Relaxed structures: Pnma ZrGe(110) on F-43m CdTe(110)

2 cells of ZrGe(110) on 3 of CdTe(110), with [1-10] along [1-1-2]; the film is strained by +4.7% and −1.1% in the plane and −0.8% along its normal. The learned potential PET-MAD placed the film on the substrate, for up to three pairs of terminations. DFT then relaxed up to 6 Å on each side of the interface, with the rest of the substrate held and the rest of the film rigid, and the same atoms of each slab alone.

The interface (30 Cd, 28 Ge, 30 Te and 28 Zr atoms), relaxed in r2SCAN+rVV10:
116
Lattice="4.6152 6.5269 0 -9.2304 6.5269 0 0 0 48" pbc="T T F"
Te -4.618 5.041 7.381
Te -0.002 5.041 7.381
Te -4.618 11.568 7.381
Cd -2.311 3.733 8.187
Cd 2.304 3.733 8.187
Cd -2.311 10.26 8.187
Cd -4.616 6.459 9.801
Cd -0.001 6.459 9.801
Cd -4.616 12.986 9.801
Te -6.926 8.105 9.929
Te -2.31 8.105 9.929
Te 2.305 8.106 9.929
Cd -2.308 3.264 12.191
Cd 2.308 3.264 12.191
Te -4.615 4.895 12.191
Te 0 4.895 12.191
Cd -2.308 9.79 12.191
Te -4.615 11.422 12.191
Cd 0 0 14.499
Te -2.308 1.632 14.499
Cd -4.615 6.527 14.499
Cd 0 6.527 14.499
Te -6.923 8.159 14.499
Te -2.308 8.159 14.499
Cd -2.308 3.264 16.806
Cd 2.308 3.264 16.806
Te -4.615 4.895 16.806
Te 0 4.895 16.806
Cd -2.308 9.79 16.806
Te -4.615 11.422 16.806
Cd 0 0 19.114
Te -2.308 1.632 19.114
Cd -4.615 6.527 19.114
Cd 0 6.527 19.114
Te -6.923 8.159 19.114
Te -2.308 8.159 19.114
Cd -2.308 3.264 21.422
Cd 2.308 3.263 21.422
Te -4.615 4.895 21.422
Te 0 4.895 21.422
Cd -2.308 9.79 21.422
Te -4.615 11.422 21.422
Cd 0 0 23.729
Te -2.308 1.632 23.729
Cd -4.615 6.527 23.729
Cd 0 6.527 23.729
Te -6.923 8.159 23.729
Te -2.308 8.159 23.729
Cd -6.687 10.053 25.797
Cd -2.467 3.387 25.937
Te 0.018 4.728 25.923
Cd -2.374 9.852 25.99
Te -4.747 4.989 26.089
Te -4.467 11.73 26.342
Te -2.133 7.515 27.653
Te 1.973 7.854 27.837
Cd 0.206 1.12 28.236
Te -6.342 8.752 28.343
Cd -0.898 4.933 28.617
Cd -4.654 6.216 28.72
Zr -0.216 7.978 29.787
Zr -4.984 11.017 29.788
Ge -3.069 8.885 30.004
Ge 1.518 5.41 30.089
Ge -3.193 3.626 30.198
Ge -7.956 6.527 30.448
Zr -1.553 1.183 30.84
Zr -6.154 4.494 30.91
Zr -5.569 7.88 31.209
Zr -0.915 4.54 31.513
Ge 0.878 2.365 31.584
Ge -3.701 5.667 31.684
Ge 0.536 6.774 32.096
Ge -4.12 10.03 32.149
Zr -2.117 7.743 32.493
Zr 2.451 4.421 32.567
Zr -3.785 2.885 32.974
Zr -8.497 6.116 33.092
Ge 2.735 7.055 33.462
Ge -1.859 10.335 33.478
Ge -6.845 8.2 33.76
Ge -2.239 4.959 33.851
Zr -0.424 2.725 34.206
Zr -5.059 6.013 34.224
Zr 0.149 6.089 34.735
Zr -4.465 9.323 34.729
Ge 1.903 3.899 35.172
Ge -2.713 7.163 35.172
Ge 1.556 8.318 35.502
Ge -3.06 11.581 35.502
Zr 3.538 5.972 35.886
Zr -1.077 9.235 35.886
Zr -2.766 4.35 36.458
Zr -7.381 7.614 36.458
Ge -0.827 2.036 36.871
Ge -5.442 5.299 36.871
Ge -1.129 6.406 37.135
Ge -5.744 9.67 37.135
Zr 0.591 4.235 37.6
Zr -4.024 7.499 37.6
Zr 1.201 7.575 38.111
Zr -3.414 10.838 38.111
Ge 2.978 5.358 38.471
Ge -1.637 8.621 38.471
Ge -2.026 3.184 39.173
Ge -6.642 6.447 39.173
Zr -0.046 0.934 39.261
Zr -4.661 4.198 39.261
Zr -1.731 5.872 39.7
Zr -6.347 9.136 39.7
Ge 0.238 3.532 40.378
Ge -4.377 6.796 40.378
Zr 1.537 5.855 40.66
Ge -0.338 8.129 40.651
Zr -3.079 9.118 40.66
Ge -4.953 11.393 40.651

The strained slab of Pnma ZrGe(110) alone (28 Ge and 28 Zr atoms), relaxed in r2SCAN+rVV10:
56
Lattice="4.6152 6.5269 0 -9.2304 6.5269 0 0 0 24" pbc="T T F"
Ge 1.369 5.703 6.665
Zr -0.437 7.961 6.657
Ge -3.246 8.966 6.665
Zr -5.052 11.225 6.657
Ge -3.323 3.424 6.96
Ge -7.939 6.688 6.96
Zr -1.604 1.254 7.606
Zr -6.22 4.518 7.606
Zr -0.97 4.578 8.072
Zr -5.585 7.842 8.072
Ge 0.866 2.407 8.169
Ge -3.749 5.671 8.169
Ge 0.492 6.756 8.845
Ge -4.123 10.019 8.845
Zr 2.427 4.44 9.192
Zr -2.189 7.704 9.192
Zr -3.884 2.869 9.716
Zr -8.499 6.133 9.716
Ge 2.704 7.061 10.17
Ge -1.911 10.324 10.17
Ge -2.293 4.946 10.47
Ge -6.908 8.209 10.47
Zr -0.476 2.744 10.879
Zr -5.091 6.008 10.879
Zr 0.093 6.061 11.423
Zr -4.522 9.324 11.423
Ge 1.857 3.892 11.846
Ge -2.758 7.155 11.846
Ge 1.511 8.311 12.175
Ge -3.105 11.574 12.175
Zr 3.493 5.964 12.56
Zr -1.122 9.228 12.56
Zr -2.811 4.343 13.131
Zr -7.426 7.606 13.131
Ge -0.872 2.029 13.544
Ge -5.487 5.292 13.544
Ge -1.174 6.399 13.809
Ge -5.789 9.663 13.809
Zr 0.546 4.228 14.274
Zr -4.069 7.492 14.274
Zr 1.156 7.568 14.785
Zr -3.459 10.831 14.785
Ge 2.933 5.35 15.144
Ge -1.682 8.614 15.144
Ge -2.071 3.176 15.846
Ge -6.687 6.44 15.846
Zr -0.091 0.927 15.935
Zr -4.706 4.19 15.935
Zr -1.776 5.865 16.373
Zr -6.392 9.128 16.373
Ge 0.193 3.525 17.051
Ge -4.422 6.788 17.051
Zr 1.492 5.848 17.334
Ge -0.383 8.122 17.324
Zr -3.124 9.111 17.334
Ge -4.998 11.385 17.324

The interface (30 Cd, 28 Ge, 30 Te and 28 Zr atoms), relaxed in r2SCAN+rVV10:
116
Lattice="4.6152 6.5269 0 -9.2304 6.5269 0 0 0 48" pbc="T T F"
Te -4.618 5.041 7.029
Te -0.002 5.041 7.029
Te -4.618 11.568 7.029
Cd -2.311 3.733 7.836
Cd 2.304 3.733 7.836
Cd -2.311 10.26 7.836
Cd -4.616 6.459 9.45
Cd -0.001 6.459 9.45
Cd -4.616 12.986 9.45
Te -6.926 8.105 9.578
Te -2.31 8.105 9.578
Te 2.305 8.106 9.578
Cd -2.308 3.264 11.84
Cd 2.308 3.264 11.84
Te -4.615 4.895 11.84
Te 0 4.895 11.84
Cd -2.308 9.79 11.84
Te -4.615 11.422 11.84
Cd 0 0 14.148
Te -2.308 1.632 14.148
Cd -4.615 6.527 14.148
Cd 0 6.527 14.148
Te -6.923 8.159 14.148
Te -2.308 8.159 14.148
Cd -2.308 3.264 16.455
Cd 2.308 3.264 16.455
Te -4.615 4.895 16.455
Te 0 4.895 16.455
Cd -2.308 9.79 16.455
Te -4.615 11.422 16.455
Cd 0 0 18.763
Te -2.308 1.632 18.763
Cd -4.615 6.527 18.763
Cd 0 6.527 18.763
Te -6.923 8.159 18.763
Te -2.308 8.159 18.763
Cd -2.308 3.264 21.07
Cd 2.308 3.263 21.07
Te -4.615 4.895 21.07
Te 0 4.895 21.07
Cd -2.308 9.79 21.07
Te -4.615 11.422 21.07
Cd 0 0 23.378
Te -2.308 1.632 23.378
Cd -4.615 6.527 23.378
Cd 0 6.527 23.378
Te -6.923 8.159 23.378
Te -2.308 8.159 23.378
Te -4.586 4.832 25.549
Cd -2.233 3.292 25.615
Te 0.044 4.903 25.604
Cd -6.921 9.748 25.705
Cd -2.415 9.888 25.668
Te -4.722 11.481 25.85
Cd -0.035 6.747 27.762
Te -6.975 7.701 27.83
Te -2.308 1.773 27.946
Cd -4.239 6.233 27.934
Te -1.607 9.329 28.468
Cd 4.163 6.122 28.563
Ge -4.15 8.689 29.341
Ge -0.083 4.648 29.517
Zr -6.68 9.932 29.879
Zr -2.084 6.773 30.024
Zr -2.582 3.399 30.427
Zr -7.242 6.728 30.545
Ge 0.144 2.323 30.699
Ge -4.462 5.567 30.698
Ge -4.064 10.988 31.021
Ge 0.545 7.701 31.053
Zr -1.409 9.965 31.471
Zr 3.249 6.763 31.601
Zr -4.359 8.3 32.09
Zr 0.321 5.099 32.175
Ge -6.278 10.685 32.464
Ge -1.617 7.414 32.555
Ge -1.295 2.997 32.834
Ge -5.933 6.197 32.86
Zr -3.079 5.171 33.272
Zr -7.698 8.442 33.262
Zr 0.928 8.39 33.773
Zr -3.691 11.622 33.753
Ge -0.818 0.776 34.218
Ge -5.45 4.028 34.188
Ge -5.105 9.419 34.539
Ge -0.48 6.17 34.58
Zr 2.161 5.224 34.96
Zr -2.455 8.488 34.96
Zr -0.8 3.559 35.474
Zr -5.415 6.822 35.474
Ge 1.856 2.663 35.901
Ge -2.76 5.926 35.901
Ge 2.169 8.043 36.212
Ge -2.446 11.306 36.212
Zr -4.165 3.711 36.674
Zr -8.78 6.974 36.674
Zr -0.141 6.886 37.185
Zr -4.756 10.15 37.185
Ge 2.67 5.845 37.559
Ge -1.945 9.108 37.559
Ge -1.546 4.645 37.895
Ge -6.162 7.908 37.895
Zr 1.085 3.749 38.33
Zr -3.53 7.012 38.33
Zr -1.767 2.058 38.773
Zr -6.383 5.321 38.773
Ge -3.67 4.368 39.471
Ge -8.285 7.631 39.471
Zr -0.636 8.673 39.849
Zr -5.251 11.936 39.849
Ge 1.311 6.658 39.941
Ge -3.304 9.921 39.941
Zr -1.156 5.55 40.382
Zr -5.772 8.813 40.382
Ge 1.472 4.389 41.022
Ge -3.143 7.652 41.022

The strained slab of Pnma ZrGe(110) alone (28 Ge and 28 Zr atoms), relaxed in r2SCAN+rVV10:
56
Lattice="4.6152 6.5269 0 -9.2304 6.5269 0 0 0 25.6" pbc="T T F"
Ge -0.085 4.473 7.009
Ge -4.7 7.736 7.009
Zr -2.02 6.591 7.633
Zr -6.635 9.854 7.633
Ge 0.129 2.209 8.089
Zr -2.56 3.454 8.148
Ge -4.486 5.472 8.089
Zr -7.176 6.717 8.148
Ge 0.5 7.765 8.544
Ge -4.115 11.029 8.543
Zr 3.203 6.798 9.225
Zr -1.412 10.061 9.225
Zr 0.341 5.112 9.677
Zr -4.274 8.375 9.678
Ge -1.634 7.472 10.117
Ge -6.249 10.736 10.117
Ge -1.244 3.011 10.438
Ge -5.86 6.274 10.438
Zr -3.053 5.22 10.833
Zr -7.669 8.484 10.833
Zr 0.958 8.439 11.333
Zr -3.657 11.702 11.333
Ge -0.793 0.845 11.812
Ge -5.408 4.109 11.812
Ge -0.469 6.226 12.121
Ge -5.084 9.49 12.121
Zr 2.181 5.289 12.542
Zr -2.434 8.553 12.542
Zr -0.78 3.623 13.056
Zr -5.395 6.887 13.056
Ge 1.876 2.727 13.483
Ge -2.739 5.991 13.483
Ge 2.189 8.107 13.795
Ge -2.426 11.371 13.795
Zr -4.145 3.776 14.257
Zr -8.76 7.039 14.257
Zr -0.121 6.951 14.767
Zr -4.736 10.214 14.767
Ge 2.691 5.909 15.142
Ge -1.925 9.173 15.142
Ge -1.526 4.71 15.477
Ge -6.141 7.973 15.477
Zr 1.105 3.814 15.913
Zr -3.51 7.077 15.913
Zr -1.747 2.123 16.355
Zr -6.362 5.386 16.355
Ge -3.65 4.433 17.053
Ge -8.265 7.696 17.053
Zr -0.615 8.738 17.431
Zr -5.23 12.001 17.431
Ge 1.331 6.723 17.523
Ge -3.284 9.986 17.523
Zr -1.136 5.615 17.964
Zr -5.751 8.878 17.964
Ge 1.493 4.454 18.604
Ge -3.123 7.717 18.604
